Relaxed structures from a DFT study of Sn on Hf's site in free-standing monolayer 1T-HfS2

They can include metastable forms and reference structures, such as a clean host or a free molecule. Learned potentials proposed many of the starting structures, and made any amorphous part.

A slab (Hf35S72Sn, charge -1, net moment 1 μB), relaxed in r2SCAN+rVV10:
108
Lattice="21.7999 0 0 -10.8999 18.8793 0 0 0 19" pbc="T T F"
S 1.817 13.635 8.049
S 1.881 1.085 8.055
S 5.474 1.058 8.06
S 9.088 1.054 8.065
S 12.71 1.055 8.062
S 16.326 1.058 8.055
S 19.92 1.085 8.052
S 0.001 4.213 8.054
S 3.654 4.212 8.058
S 7.276 4.201 8.069
S 10.899 4.2 8.073
S 14.524 4.202 8.066
S 18.147 4.213 8.055
S -1.818 7.346 8.058
S 1.819 7.346 8.058
S 5.458 7.345 8.065
S 9.087 7.341 8.074
S 12.713 7.342 8.075
S 16.342 7.346 8.066
S -3.636 10.488 8.058
S 0 10.487 8.051
S 3.635 10.487 8.054
S 7.269 10.481 8.066
S 10.901 10.479 8.072
S 14.532 10.482 8.07
S -5.449 13.632 8.063
S -1.819 13.635 8.052
S 5.449 13.632 8.058
S 9.08 13.609 8.061
S 12.722 13.61 8.064
S 10.901 16.706 8.057
S -7.253 16.773 8.06
S -3.631 16.782 8.06
S -0.001 16.784 8.053
S 3.63 16.781 8.055
S 7.254 16.772 8.055
Sn 0 -0.001 9.496
Hf 3.641 0 9.502
Hf 7.261 0.001 9.501
Hf 10.9 0 9.498
Hf 14.539 0.001 9.497
Hf 18.159 0.001 9.498
Hf 5.445 3.144 9.5
Hf 9.082 3.145 9.507
Hf 12.717 3.145 9.505
Hf 16.353 3.146 9.495
Hf -1.821 3.153 9.498
Hf 1.82 3.153 9.499
Hf -3.63 6.289 9.499
Hf 0 6.289 9.501
Hf 3.63 6.288 9.5
Hf 7.264 6.293 9.507
Hf 10.9 6.294 9.515
Hf 14.536 6.294 9.507
Hf -5.45 9.44 9.503
Hf -1.818 9.438 9.494
Hf 1.818 9.438 9.493
Hf 5.45 9.44 9.5
Hf 9.082 9.442 9.509
Hf 12.718 9.443 9.511
Hf -7.269 12.592 9.507
Hf -3.636 12.586 9.496
Hf 0 12.586 9.484
Hf 3.636 12.586 9.492
Hf 7.27 12.591 9.501
Hf 10.899 12.591 9.504
Hf -9.08 15.726 9.506
Hf -5.454 15.735 9.505
Hf -1.818 15.735 9.492
Hf 1.818 15.735 9.49
Hf 5.453 15.735 9.5
Hf 9.078 15.727 9.503
S 3.647 2.107 10.946
S 7.271 2.098 10.943
S 10.901 2.095 10.943
S 14.53 2.098 10.939
S 18.152 2.106 10.941
S -0.001 2.17 10.942
S 5.452 5.248 10.942
S 9.082 5.244 10.949
S 12.718 5.243 10.948
S 16.348 5.247 10.94
S -1.822 5.269 10.94
S 1.821 5.27 10.942
S -3.631 8.397 10.936
S 0.001 8.401 10.932
S 3.632 8.399 10.934
S 7.264 8.392 10.945
S 14.535 8.391 10.947
S -5.441 11.535 10.939
S -1.812 11.54 10.927
S 1.813 11.54 10.925
S 5.442 11.535 10.935
S 9.08 11.534 10.945
S 12.718 11.533 10.948
S -7.247 14.668 10.948
S -3.622 14.679 10.934
S 0.001 14.68 10.924
S 3.624 14.679 10.93
S 7.246 14.668 10.943
S 10.899 14.668 10.949
S -9.022 17.797 10.947
S -5.426 17.823 10.945
S -1.81 17.826 10.934
S 1.811 17.826 10.932
S 5.426 17.823 10.939
S 9.02 17.796 10.944
S 10.899 8.391 10.951

A slab (Hf35S72Sn, charge -1, net moment 1 μB), relaxed in HSE06:
108
Lattice="21.8967 0 0 -10.9484 18.9631 0 0 0 19" pbc="T T F"
S 12.773 7.373 8.05
S 9.13 1.05 8.062
S 12.767 1.05 8.063
S 1.893 1.094 8.061
S 5.5 1.059 8.059
S 16.397 1.058 8.06
S 20.003 1.094 8.062
S 0 4.236 8.065
S 3.666 4.234 8.061
S 7.304 4.217 8.055
S 10.948 4.213 8.052
S 14.592 4.216 8.055
S 18.231 4.234 8.061
S -1.822 7.384 8.075
S 1.822 7.384 8.075
S 5.474 7.381 8.063
S 9.123 7.374 8.05
S 16.423 7.381 8.062
S -3.643 10.538 8.073
S 0 10.538 8.082
S 3.643 10.538 8.075
S 7.292 10.531 8.06
S 10.948 10.528 8.051
S 14.604 10.531 8.059
S -5.464 13.692 8.07
S -1.821 13.694 8.081
S 1.821 13.694 8.082
S 5.463 13.692 8.072
S 9.114 13.671 8.056
S 12.782 13.671 8.055
S -7.28 16.846 8.06
S -3.641 16.85 8.072
S 0 16.85 8.074
S 3.641 16.85 8.073
S 7.279 16.846 8.062
S 10.948 16.777 8.058
Sn 0 -0.001 9.502
Hf 3.652 0 9.5
Hf 7.292 0 9.5
Hf 10.948 0 9.501
Hf 14.604 0 9.501
Hf 18.244 0 9.501
Hf -1.826 3.162 9.503
Hf 1.825 3.163 9.503
Hf 5.469 3.158 9.491
Hf 9.122 3.158 9.487
Hf 12.774 3.158 9.487
Hf 16.426 3.158 9.491
Hf -3.646 6.315 9.502
Hf 0 6.316 9.515
Hf 3.646 6.315 9.502
Hf 7.296 6.321 9.487
Hf 10.948 6.321 9.483
Hf 14.6 6.321 9.486
Hf -5.474 9.481 9.499
Hf -1.826 9.479 9.515
Hf 1.826 9.479 9.516
Hf 5.474 9.481 9.5
Hf 9.122 9.483 9.484
Hf 12.774 9.484 9.483
Hf -7.302 12.648 9.496
Hf -3.652 12.642 9.512
Hf 0 12.642 9.518
Hf 3.652 12.642 9.514
Hf 7.302 12.648 9.498
Hf 10.948 12.647 9.485
Hf -9.123 15.8 9.497
Hf -5.478 15.805 9.509
Hf -1.826 15.805 9.514
Hf 1.826 15.805 9.515
Hf 5.478 15.805 9.511
Hf 9.121 15.8 9.498
S 3.669 2.117 10.939
S 7.307 2.113 10.929
S 10.948 2.113 10.928
S 14.589 2.113 10.929
S 18.228 2.117 10.94
S 0 2.186 10.943
S -1.835 5.292 10.944
S 1.834 5.292 10.944
S 5.485 5.271 10.929
S 9.127 5.27 10.919
S 12.77 5.27 10.919
S 16.412 5.271 10.929
S -3.657 8.432 10.939
S 0 8.435 10.949
S 3.656 8.432 10.94
S 7.305 8.425 10.926
S 10.949 8.425 10.917
S 14.591 8.426 10.925
S -5.475 11.582 10.936
S -1.826 11.589 10.949
S 5.475 11.582 10.938
S 9.126 11.579 10.925
S 12.771 11.579 10.924
S -7.283 14.728 10.938
S -3.645 14.745 10.945
S -0.001 14.749 10.949
S 3.644 14.746 10.947
S 7.283 14.728 10.94
S 10.949 14.727 10.935
S -9.054 17.868 10.94
S -5.449 17.904 10.94
S -1.819 17.913 10.939
S 1.818 17.913 10.94
S 5.448 17.904 10.942
S 9.054 17.868 10.941
S 1.825 11.589 10.95

A slab (Hf35S72Sn, charge -2), relaxed in r2SCAN+rVV10:
108
Lattice="21.7999 0 0 -10.8999 18.8793 0 0 0 19" pbc="T T F"
S 5.498 1.061 8.048
S 3.667 4.231 8.049
S 9.07 13.589 8.049
S 12.73 13.589 8.049
S 1.942 1.122 8.061
S 9.095 1.051 8.058
S 12.705 1.051 8.059
S 16.302 1.061 8.051
S 19.855 1.123 8.061
S 0 4.23 8.051
S 7.281 4.204 8.052
S 10.9 4.199 8.057
S 14.52 4.204 8.054
S 18.132 4.231 8.051
S 9.086 7.341 8.056
S 12.714 7.34 8.057
S -1.816 7.354 8.064
S 1.816 7.354 8.063
S 5.458 7.351 8.057
S 16.342 7.351 8.059
S -3.63 10.491 8.059
S 0 10.491 8.063
S 3.63 10.491 8.059
S 7.263 10.478 8.058
S 10.9 10.473 8.053
S 14.537 10.478 8.058
S -5.439 13.63 8.062
S -1.814 13.634 8.063
S 1.815 13.635 8.064
S 5.44 13.631 8.064
S 10.9 16.636 8.061
S -7.237 16.765 8.05
S -3.623 16.775 8.062
S 0.001 16.778 8.06
S 3.624 16.776 8.064
S 7.237 16.765 8.051
Sn -0.001 0.001 9.503
Hf 3.642 0 9.5
Hf 7.255 0 9.498
Hf 10.9 0 9.499
Hf 14.544 0.001 9.501
Hf 18.157 0.002 9.501
Hf 5.441 3.142 9.484
Hf 9.08 3.142 9.492
Hf 12.718 3.142 9.493
Hf 16.357 3.143 9.485
Hf -1.822 3.155 9.501
Hf 1.82 3.154 9.501
Hf -3.628 6.284 9.501
Hf 0 6.284 9.515
Hf 3.627 6.283 9.499
Hf 7.261 6.293 9.491
Hf 10.9 6.294 9.496
Hf 14.538 6.294 9.493
Hf -5.45 9.44 9.498
Hf -1.819 9.435 9.505
Hf 1.82 9.435 9.504
Hf 5.45 9.44 9.498
Hf 9.081 9.445 9.492
Hf 12.719 9.446 9.492
Hf -7.272 12.597 9.498
Hf -3.638 12.586 9.504
Hf 0 12.586 9.5
Hf 3.639 12.586 9.505
Hf 7.273 12.597 9.499
Hf 10.899 12.597 9.484
Hf -9.079 15.726 9.501
Hf -5.457 15.738 9.515
Hf -1.819 15.738 9.504
Hf 1.82 15.738 9.506
Hf 5.458 15.738 9.516
Hf 9.079 15.727 9.501
S 7.277 2.105 10.935
S 10.9 2.102 10.938
S 14.523 2.105 10.937
S 0 2.246 10.942
S 9.085 5.246 10.933
S 12.714 5.246 10.934
S 5.461 5.25 10.934
S 16.339 5.25 10.937
S -3.637 8.404 10.94
S 0 8.408 10.945
S 3.638 8.403 10.939
S 7.27 8.389 10.937
S 10.9 8.389 10.933
S 14.53 8.39 10.938
S -5.441 11.529 10.939
S -1.813 11.54 10.94
S 1.814 11.54 10.94
S 5.442 11.528 10.939
S 9.084 11.526 10.935
S 12.716 11.526 10.935
S -7.231 14.648 10.95
S -3.619 14.676 10.944
S 0 14.68 10.94
S 3.619 14.676 10.946
S -8.953 17.756 10.943
S -1.805 17.828 10.939
S 1.804 17.828 10.941
S 8.955 17.757 10.943
S 3.665 2.116 10.95
S 18.136 2.116 10.951
S -1.83 5.293 10.951
S 1.831 5.293 10.951
S 7.232 14.648 10.951
S 10.901 14.648 10.951
S -5.401 17.818 10.95
S 5.402 17.819 10.952

A slab (Hf35S72Sn, charge -2, net moment 2 μB), relaxed in r2SCAN+rVV10:
108
Lattice="21.7999 0 0 -10.8999 18.8793 0 0 0 19" pbc="T T F"
S 18.15 4.215 8.049
S 12.725 13.612 8.05
S 9.09 1.05 8.061
S 1.88 1.086 8.055
S 5.475 1.055 8.053
S 12.711 1.05 8.055
S 16.327 1.054 8.053
S 19.921 1.087 8.053
S 0.001 4.216 8.059
S 3.651 4.215 8.053
S 7.275 4.201 8.057
S 10.9 4.198 8.05
S 14.527 4.2 8.054
S 5.454 7.348 8.061
S 9.085 7.342 8.052
S 12.717 7.343 8.056
S 16.347 7.349 8.051
S -1.814 7.35 8.065
S 1.816 7.35 8.062
S -3.629 10.492 8.064
S -0.001 10.491 8.06
S 3.632 10.492 8.065
S 7.265 10.483 8.055
S 10.901 10.482 8.055
S 14.537 10.484 8.051
S -5.442 13.634 8.066
S -1.816 13.634 8.062
S 1.816 13.635 8.068
S 5.443 13.632 8.061
S 9.076 13.613 8.054
S 10.901 16.708 8.052
S -7.249 16.773 8.059
S -3.627 16.778 8.061
S 0.001 16.78 8.065
S 3.627 16.778 8.06
S 7.251 16.773 8.058
Hf 3.644 -0.001 9.5
Hf 7.264 -0.002 9.501
Hf 10.9 0 9.5
Hf 14.535 0.003 9.499
Hf 18.155 0.002 9.499
Hf 5.448 3.147 9.493
Hf 9.085 3.147 9.495
Hf 12.716 3.148 9.494
Hf -1.823 3.159 9.501
Hf 1.82 3.157 9.502
Hf 16.35 3.15 9.488
Hf -3.633 6.294 9.499
Hf -0.002 6.294 9.51
Hf 3.63 6.293 9.502
Hf 7.267 6.296 9.496
Hf 10.902 6.295 9.496
Hf 14.536 6.297 9.493
Hf -5.45 9.44 9.5
Hf -1.821 9.439 9.507
Hf 1.815 9.441 9.507
Hf 5.45 9.44 9.501
Hf 9.084 9.439 9.495
Hf 12.72 9.442 9.494
Hf -7.267 12.586 9.5
Hf -3.637 12.583 9.507
Hf -0.003 12.585 9.505
Hf 3.632 12.584 9.506
Hf 7.27 12.587 9.498
Hf 10.901 12.586 9.49
Hf -9.077 15.72 9.5
Hf -5.451 15.731 9.51
Hf -1.817 15.731 9.507
Hf 1.813 15.733 9.506
Hf 5.449 15.733 9.507
Hf 9.075 15.724 9.501
Sn -10.9 18.877 9.491
S 3.649 2.106 10.942
S 7.272 2.102 10.94
S 10.898 2.1 10.936
S 14.527 2.102 10.939
S 18.148 2.106 10.94
S -0.002 2.167 10.944
S 5.456 5.247 10.94
S 9.083 5.245 10.934
S 12.715 5.246 10.939
S 16.342 5.245 10.934
S -1.826 5.268 10.95
S 1.823 5.267 10.947
S -3.637 8.396 10.949
S -0.002 8.398 10.946
S 3.635 8.396 10.947
S 7.268 8.388 10.937
S 10.9 8.389 10.941
S 14.528 8.388 10.936
S -5.448 11.532 10.949
S -1.818 11.537 10.945
S 5.446 11.532 10.941
S 9.084 11.531 10.939
S 12.713 11.53 10.935
S -3.628 14.679 10.946
S 3.625 14.679 10.944
S 7.248 14.665 10.947
S 10.898 14.664 10.941
S -9.025 17.795 10.944
S -5.428 17.826 10.946
S -1.812 17.83 10.945
S 1.81 17.83 10.94
S 5.425 17.825 10.946
S 9.023 17.796 10.941
S 1.814 11.538 10.95
S -7.25 14.665 10.951
S -0.001 14.681 10.951

A slab (Hf35S72Sn, charge -2), relaxed in HSE06:
108
Lattice="21.8967 0 0 -10.9484 18.9631 0 0 0 19" pbc="T T F"
S 1.991 1.15 8.05
S 19.904 1.15 8.05
S 5.533 1.067 8.059
S 9.139 1.055 8.071
S 12.757 1.055 8.071
S 16.363 1.067 8.059
S 7.314 4.223 8.063
S 10.948 4.217 8.066
S 14.582 4.223 8.063
S 0 4.255 8.05
S 3.69 4.257 8.057
S 18.205 4.258 8.057
S -1.826 7.391 8.071
S 1.825 7.391 8.07
S 5.483 7.387 8.067
S 9.127 7.373 8.064
S 12.769 7.373 8.065
S 16.413 7.387 8.068
S -3.646 10.538 8.073
S 0 10.54 8.078
S 3.645 10.538 8.072
S 7.293 10.522 8.068
S 10.948 10.518 8.062
S 14.603 10.522 8.068
S 9.106 13.639 8.058
S 12.79 13.639 8.058
S -5.46 13.688 8.073
S -1.821 13.694 8.08
S 1.821 13.694 8.08
S 5.46 13.688 8.073
S 10.948 16.664 8.05
S -7.263 16.836 8.052
S -3.635 16.848 8.074
S 3.634 16.848 8.074
S 7.263 16.836 8.052
S 0 16.852 8.076
Sn 0 -0.001 9.488
Hf 3.652 0 9.499
Hf 7.287 0 9.507
Hf 10.948 0 9.51
Hf 14.609 0 9.507
Hf 18.244 0.001 9.5
Hf -1.827 3.163 9.499
Hf 1.825 3.163 9.499
Hf 5.466 3.156 9.492
Hf 9.12 3.157 9.499
Hf 12.775 3.156 9.499
Hf 16.43 3.157 9.492
Hf -3.644 6.311 9.504
Hf 0 6.312 9.514
Hf 3.643 6.311 9.503
Hf 7.293 6.321 9.497
Hf 10.948 6.321 9.5
Hf 14.602 6.322 9.497
Hf -5.475 9.482 9.506
Hf -1.828 9.477 9.514
Hf 1.827 9.477 9.513
Hf 5.474 9.482 9.506
Hf 9.121 9.486 9.497
Hf 12.775 9.487 9.497
Hf -3.655 12.642 9.515
Hf 0 12.642 9.514
Hf 3.654 12.642 9.515
Hf -7.305 12.653 9.505
Hf 7.304 12.652 9.505
Hf 10.948 12.652 9.491
Hf -9.123 15.8 9.5
Hf -5.482 15.807 9.517
Hf -1.827 15.807 9.517
Hf 1.827 15.807 9.517
Hf 5.481 15.807 9.517
Hf 9.121 15.801 9.5
S 3.682 2.126 10.949
S 7.311 2.116 10.939
S 10.948 2.113 10.942
S 14.585 2.116 10.939
S 18.215 2.126 10.95
S 0 2.291 10.941
S -1.841 5.321 10.946
S 1.84 5.321 10.946
S 5.486 5.275 10.937
S 9.126 5.27 10.935
S 12.77 5.27 10.935
S 16.409 5.275 10.938
S -3.655 8.441 10.943
S 0 8.444 10.946
S 3.654 8.441 10.942
S 7.303 8.426 10.939
S 10.948 8.425 10.934
S 14.593 8.426 10.939
S -5.467 11.577 10.943
S -1.822 11.59 10.948
S 1.822 11.59 10.948
S 5.466 11.577 10.943
S 9.124 11.574 10.937
S 12.772 11.574 10.937
S -7.262 14.709 10.948
S -3.637 14.741 10.95
S 3.636 14.741 10.95
S 7.261 14.709 10.948
S 10.948 14.711 10.95
S -8.965 17.818 10.942
S 8.965 17.818 10.942
S -5.421 17.897 10.949
S -1.812 17.908 10.946
S 1.811 17.908 10.946
S 5.42 17.897 10.949
S 0 14.745 10.95

A slab (Hf35S72Sn, charge +1, net moment 1 μB), relaxed in HSE06:
108
Lattice="21.8967 0 0 -10.9484 18.9631 0 0 0 19" pbc="T T F"
S 1.674 0.254 7.835
S 11.567 17.39 7.833
S 5.452 1.028 7.938
S 9.137 1.054 7.926
S 7.261 4.195 7.927
S 10.947 4.209 7.948
S 1.782 7.348 7.942
S 5.469 7.364 7.887
S 9.118 7.378 7.918
S 12.777 7.378 7.948
S -3.648 10.508 7.928
S -0.018 10.524 7.901
S 3.646 10.537 7.879
S 7.305 10.545 7.887
S 14.604 10.524 7.924
S 10.945 10.578 7.925
S -5.431 13.669 7.928
S -1.812 13.689 7.91
S 1.826 13.717 7.901
S 5.476 13.747 7.941
S 12.784 13.729 7.936
S -7.12 16.754 7.946
S -3.604 16.833 7.929
S 0.024 16.87 7.929
S 12.797 1.062 7.993
S 14.619 4.202 8.024
S -1.857 7.339 7.979
S 16.428 7.349 7.992
S 3.664 16.903 7.979
S 16.46 1.055 8.118
S 3.497 4.164 8.053
S 18.265 4.182 8.118
S 9.091 13.853 8.051
S 0.02 4.141 8.17
S 7.371 16.876 8.169
S 20.105 1.035 8.336
Hf 3.682 6.371 9.32
Hf 1.818 9.494 9.313
Hf 5.469 9.485 9.318
Hf -7.264 12.621 9.34
Hf 0.01 12.636 9.324
Hf 3.636 12.642 9.313
Hf 7.272 12.589 9.319
Hf -3.613 18.944 9.342
Hf 10.955 0.008 9.387
Hf 5.444 3.137 9.363
Hf 9.105 3.155 9.362
Hf 12.752 3.172 9.417
Hf 7.304 6.309 9.353
Hf 10.941 6.325 9.358
Hf 14.578 6.334 9.416
Hf -0.072 6.395 9.42
Hf -1.843 9.503 9.374
Hf 9.137 9.483 9.352
Hf 12.768 9.501 9.361
Hf 16.419 9.472 9.386
Hf -3.626 12.624 9.353
Hf 10.954 12.681 9.361
Hf -5.381 15.749 9.422
Hf -8.963 15.795 9.395
Hf -1.797 15.792 9.354
Hf 1.797 15.808 9.374
Hf 5.374 15.829 9.419
Hf -7.211 18.829 9.397
Hf 14.586 0.027 9.487
Hf 16.397 3.176 9.526
Hf 18.218 6.318 9.487
Hf 18.214 0.028 9.645
Hf 20.032 3.176 9.645
Hf 1.777 3.428 9.771
Hf 8.868 15.71 9.77
Sn 21.877 0.011 9.995
S 3.598 2.009 10.764
S 7.272 2.095 10.786
S 10.909 2.112 10.82
S 5.46 5.269 10.773
S 9.102 5.271 10.788
S 12.734 5.291 10.832
S 3.654 8.45 10.76
S 7.284 8.437 10.756
S 10.935 8.446 10.787
S -3.652 8.477 10.842
S 0.017 8.476 10.813
S 14.574 8.461 10.819
S -5.463 11.592 10.797
S -1.792 11.584 10.793
S 1.834 11.584 10.758
S 5.458 11.574 10.759
S 9.116 11.601 10.772
S 12.77 11.619 10.784
S -7.209 14.701 10.827
S -3.554 14.694 10.824
S 0.021 14.724 10.793
S 3.617 14.71 10.813
S 11.008 14.843 10.763
S -5.386 17.856 10.829
S -1.822 17.899 10.798
S 1.782 17.888 10.843
S 14.538 2.123 10.912
S 16.38 5.312 10.912
S -1.832 5.379 10.951
S 1.852 5.467 10.978
S 7.139 14.626 10.978
S -8.881 17.769 10.99
S 5.374 17.86 10.951
S 18.178 2.147 11.054
S 0.017 2.298 11.167
S 8.967 17.8 11.166

A slab (Hf35S72Sn, charge +2), relaxed in HSE06:
108
Lattice="21.8967 0 0 -10.9484 18.9631 0 0 0 19" pbc="T T F"
S 1.638 0.281 7.867
S 11.524 17.403 7.866
S 5.453 1.031 8.013
S 9.137 1.054 8.035
S 7.276 4.199 8.024
S 1.792 7.358 8.025
S 5.479 7.367 7.983
S 9.127 7.373 8.025
S -3.654 10.514 8.045
S -0.02 10.532 8.012
S 3.646 10.538 7.984
S 7.308 10.535 7.984
S 14.604 10.524 8.035
S 10.95 10.563 8.024
S -5.439 13.666 8.031
S -1.818 13.692 8.029
S 1.818 13.716 8.013
S 5.472 13.732 8.027
S 12.782 13.725 8.014
S -7.146 16.768 8.013
S -3.606 16.84 8.031
S 0.017 16.871 8.046
S 12.793 1.061 8.096
S 3.52 4.174 8.11
S 10.952 4.208 8.06
S 14.616 4.203 8.121
S -1.862 7.351 8.066
S 12.78 7.375 8.06
S 16.425 7.354 8.095
S 9.093 13.828 8.112
S 3.651 16.9 8.068
S 16.451 1.055 8.168
S 0.033 4.148 8.204
S 18.259 4.188 8.166
S 7.372 16.86 8.206
S 20.131 1.018 8.3
Hf 5.457 3.151 9.445
Hf 3.692 6.383 9.406
Hf 1.818 9.499 9.416
Hf 5.47 9.484 9.421
Hf -7.266 12.609 9.444
Hf 0.007 12.638 9.444
Hf 3.631 12.64 9.417
Hf 7.267 12.574 9.408
Hf 10.948 12.662 9.447
Hf -3.605 18.951 9.444
Hf 10.954 0.007 9.502
Hf 9.11 3.161 9.475
Hf 12.753 3.173 9.526
Hf 7.311 6.312 9.456
Hf 10.944 6.323 9.474
Hf 14.577 6.332 9.526
Hf -0.062 6.402 9.475
Hf -1.839 9.508 9.479
Hf 9.137 9.475 9.457
Hf 12.766 9.493 9.475
Hf 16.419 9.473 9.5
Hf -3.628 12.628 9.469
Hf -8.976 15.77 9.451
Hf -5.39 15.754 9.486
Hf -1.802 15.791 9.469
Hf 1.794 15.802 9.481
Hf 5.372 15.816 9.478
Hf -7.197 18.852 9.451
Hf 14.573 0.021 9.572
Hf 18.195 0.023 9.639
Hf 16.393 3.178 9.604
Hf 20.026 3.194 9.638
Hf 18.217 6.332 9.57
Hf 1.802 3.435 9.792
Hf 8.875 15.685 9.793
Sn 21.856 0.024 9.902
S 3.59 2.012 10.821
S 11.001 14.849 10.822
S 7.261 2.096 10.881
S 10.914 2.111 10.931
S 5.455 5.266 10.863
S 9.101 5.271 10.899
S 12.743 5.285 10.944
S 3.653 8.442 10.858
S 7.284 8.436 10.86
S 10.935 8.446 10.899
S -3.646 8.459 10.945
S 0.017 8.455 10.903
S 14.578 8.456 10.93
S -5.476 11.601 10.909
S -1.8 11.583 10.907
S 1.836 11.582 10.868
S 5.464 11.578 10.859
S 9.116 11.606 10.864
S 12.764 11.627 10.882
S -7.249 14.742 10.906
S -3.588 14.713 10.924
S 0.016 14.73 10.908
S 3.634 14.72 10.905
S -5.443 17.87 10.906
S -1.837 17.905 10.91
S 1.799 17.891 10.947
S 14.563 2.113 10.999
S -1.812 5.324 10.998
S 16.4 5.295 10.998
S 1.845 5.437 11.042
S 7.162 14.646 11.044
S -9.033 17.857 10.992
S 5.432 17.871 11
S 18.224 2.121 11.067
S 0.042 2.173 11.133
S 9.089 17.841 11.134

A slab (Hf35S72Sn, charge -1, net moment 1 μB), relaxed in HSE06:
108
Lattice="21.8967 0 0 -10.9484 18.9631 0 0 0 19" pbc="T T F"
S 1.894 1.093 8.049
S 5.502 1.056 8.05
S 3.666 4.235 8.048
S 7.305 4.216 8.041
S 10.95 4.212 8.04
S 14.593 4.216 8.047
S 9.124 7.376 8.038
S 12.775 7.375 8.041
S 10.949 10.53 8.045
S 9.132 1.046 8.057
S 12.767 1.046 8.061
S 16.395 1.056 8.058
S 20 1.093 8.053
S -0.001 4.238 8.055
S 18.229 4.235 8.054
S -1.823 7.388 8.073
S 1.821 7.389 8.071
S 5.473 7.385 8.053
S 16.424 7.383 8.058
S -3.641 10.54 8.079
S 0 10.541 8.091
S 3.641 10.542 8.079
S 7.29 10.533 8.057
S 14.607 10.532 8.057
S -5.461 13.69 8.074
S -1.819 13.693 8.092
S 1.821 13.694 8.095
S 5.461 13.692 8.079
S 9.112 13.671 8.056
S 12.783 13.67 8.053
S -7.278 16.843 8.056
S -3.638 16.846 8.073
S 0.002 16.846 8.082
S 3.639 16.847 8.081
S 7.277 16.843 8.063
S 10.947 16.774 8.053
Sn 0 -0.001 9.489
Hf 3.652 -0.001 9.49
Hf 7.292 0 9.495
Hf 10.948 0 9.502
Hf 14.605 0 9.504
Hf 18.245 0 9.498
Hf -1.826 3.163 9.494
Hf 1.826 3.163 9.489
Hf 5.47 3.158 9.477
Hf 9.122 3.158 9.474
Hf 12.774 3.158 9.479
Hf 16.426 3.158 9.485
Hf -3.646 6.315 9.497
Hf 0 6.317 9.508
Hf 3.646 6.315 9.492
Hf 7.296 6.321 9.472
Hf 10.949 6.321 9.47
Hf 14.6 6.321 9.478
Hf -5.474 9.481 9.5
Hf -1.826 9.479 9.521
Hf 1.826 9.479 9.52
Hf 5.474 9.481 9.498
Hf 9.122 9.483 9.476
Hf 12.775 9.484 9.477
Hf -7.302 12.648 9.497
Hf -3.652 12.642 9.522
Hf 0 12.642 9.531
Hf 3.652 12.642 9.525
Hf 7.303 12.648 9.5
Hf 10.948 12.646 9.483
Hf -9.122 15.8 9.494
Hf -5.478 15.804 9.509
Hf -1.826 15.805 9.523
Hf 1.826 15.805 9.527
Hf 5.478 15.805 9.517
Hf 9.122 15.8 9.497
S 3.669 2.118 10.926
S 7.306 2.116 10.918
S 10.947 2.117 10.921
S 14.589 2.117 10.925
S 18.229 2.119 10.934
S 0.002 2.186 10.931
S -1.834 5.291 10.937
S 1.836 5.29 10.933
S 5.486 5.27 10.916
S 9.127 5.27 10.906
S 12.768 5.271 10.909
S 16.411 5.271 10.923
S -3.658 8.429 10.94
S 0 8.43 10.95
S 3.658 8.428 10.937
S 7.307 8.422 10.918
S 10.948 8.423 10.908
S 14.589 8.423 10.921
S -5.477 11.58 10.94
S 5.478 11.578 10.942
S 9.128 11.575 10.922
S 12.77 11.576 10.921
S -7.284 14.729 10.937
S 7.285 14.728 10.942
S 10.95 14.726 10.932
S -9.055 17.871 10.932
S -5.45 17.907 10.935
S -1.821 17.917 10.94
S 1.818 17.917 10.945
S 5.45 17.907 10.944
S 9.057 17.871 10.936
S -1.827 11.587 10.959
S 1.826 11.586 10.96
S -3.647 14.747 10.952
S 3.646 14.746 10.957
S -0.001 14.75 10.962
